Relaxed structures from a DFT study of the reaction PH3(g) → PH2* + H* (dissociative adsorption) at the two atoms of one dimer (bare Ge and bare Ge) on clean Si(001)-2×1, with its top layer of Ge

They can include metastable forms and reference structures, such as a clean host or a free molecule. Learned potentials proposed many of the starting structures, and made any amorphous part.

A slab (Ge16H35PSi96), relaxed in r2SCAN+rVV10 with the first 64 atoms held:
148
Lattice="15.3748 0 0 0 15.3748 0 0 0 25" pbc="T T F"
H 1.922 0.789 6
H 5.766 0.789 6
H 9.609 0.789 6
H 13.453 0.789 6
H 1.922 3.055 6
H 5.766 3.055 6
H 9.609 3.055 6
H 13.453 3.055 6
H 1.922 4.633 6
H 5.766 4.633 6
H 9.609 4.633 6
H 13.453 4.633 6
H 1.922 6.899 6
H 5.766 6.899 6
H 9.609 6.899 6
H 13.453 6.899 6
H 1.922 8.476 6
H 5.766 8.476 6
H 9.609 8.476 6
H 13.453 8.476 6
H 1.922 10.742 6
H 5.766 10.742 6
H 9.609 10.742 6
H 13.453 10.742 6
H 1.922 12.32 6
H 5.766 12.32 6
H 9.609 12.32 6
H 13.453 12.32 6
H 1.922 14.586 6
H 5.766 14.586 6
H 9.609 14.586 6
H 13.453 14.586 6
Si 1.922 1.922 6.968
Si 5.766 1.922 6.968
Si 9.609 1.922 6.968
Si 13.453 1.922 6.968
Si 1.922 5.766 6.968
Si 5.766 5.766 6.968
Si 9.609 5.766 6.968
Si 13.453 5.766 6.968
Si 1.922 9.609 6.968
Si 5.766 9.609 6.968
Si 9.609 9.609 6.968
Si 13.453 9.609 6.968
Si 1.922 13.453 6.968
Si 5.766 13.453 6.968
Si 9.609 13.453 6.968
Si 13.453 13.453 6.968
Si 0 1.922 8.327
Si 3.844 1.922 8.327
Si 7.687 1.922 8.327
Si 11.531 1.922 8.327
Si 0 5.766 8.327
Si 3.844 5.766 8.327
Si 7.687 5.766 8.327
Si 11.531 5.766 8.327
Si 0 9.609 8.327
Si 3.844 9.609 8.327
Si 7.687 9.609 8.327
Si 11.531 9.609 8.327
Si 0 13.453 8.327
Si 3.844 13.453 8.327
Si 7.687 13.453 8.327
Si 11.531 13.453 8.327
Si 3.895 0 9.685
Si 7.675 0 9.684
Si 11.579 0 9.686
Si 15.358 0 9.685
Si 3.859 3.844 9.684
Si 7.641 3.844 9.685
Si 11.547 3.84 9.68
Si 15.322 3.844 9.686
Si 3.894 7.687 9.684
Si 7.674 7.687 9.681
Si 11.58 7.687 9.683
Si 15.357 7.687 9.684
Si 3.859 11.531 9.684
Si 7.641 11.532 9.686
Si 11.548 11.534 9.68
Si 15.322 11.531 9.686
Si 1.944 0 10.963
Si 9.63 -0.001 10.969
Si 1.899 3.844 10.963
Si 9.596 3.841 10.962
Si 1.943 7.687 10.962
Si 9.63 7.687 10.961
Si 1.899 11.531 10.963
Si 9.596 11.533 10.962
Si 5.792 0 11.119
Si 13.474 0 11.123
Si 5.744 3.844 11.119
Si 13.426 3.845 11.121
Si 5.79 7.687 11.118
Si 13.474 7.688 11.121
Si 5.744 11.531 11.119
Si 13.426 11.531 11.121
Si 1.919 1.922 12.3
Si 9.608 1.922 12.303
Si 1.917 5.767 12.3
Si 9.604 5.759 12.285
Si 1.917 9.608 12.3
Si 9.604 9.615 12.285
Si 1.919 13.453 12.3
Si 9.608 13.451 12.303
Si 5.766 1.922 12.515
Si 13.445 1.923 12.519
Si 5.773 5.766 12.516
Si 13.437 5.766 12.518
Si 5.773 9.609 12.514
Si 13.436 9.609 12.518
Si 5.767 13.453 12.516
Si 13.445 13.452 12.52
Si 3.769 1.793 13.79
Si 11.45 1.798 13.803
Si 0.069 2.048 13.792
Si 7.759 2.051 13.798
Si 0.065 5.631 13.79
Si 7.787 5.646 13.761
Si 3.772 5.892 13.786
Si 11.437 5.907 13.795
Si 3.772 9.485 13.784
Si 11.436 9.472 13.795
Si 0.065 9.74 13.789
Si 7.787 9.728 13.76
Si 0.069 13.322 13.793
Si 7.759 13.323 13.799
Si 3.77 13.585 13.791
Si 11.449 13.58 13.803
Ge 8.623 0 14.609
Ge 2.909 3.843 14.602
Ge 10.581 3.852 14.599
Ge 0.913 7.686 14.601
Ge 2.91 11.535 14.601
Ge 10.58 11.526 14.601
Ge 0.931 15.373 14.602
Ge 8.506 7.689 14.794
Ge 3.314 0.002 15.405
Ge 11.004 0.002 15.412
Ge 0.526 3.841 15.405
Ge 8.202 3.858 15.386
Ge 3.298 7.689 15.385
Ge 10.999 7.689 15.436
Ge 0.527 11.53 15.405
Ge 8.198 11.515 15.388
H 5.879 7.718 16.715
P 7.29 7.681 16.847
H 7.468 6.56 17.679
H 7.522 8.74 17.744
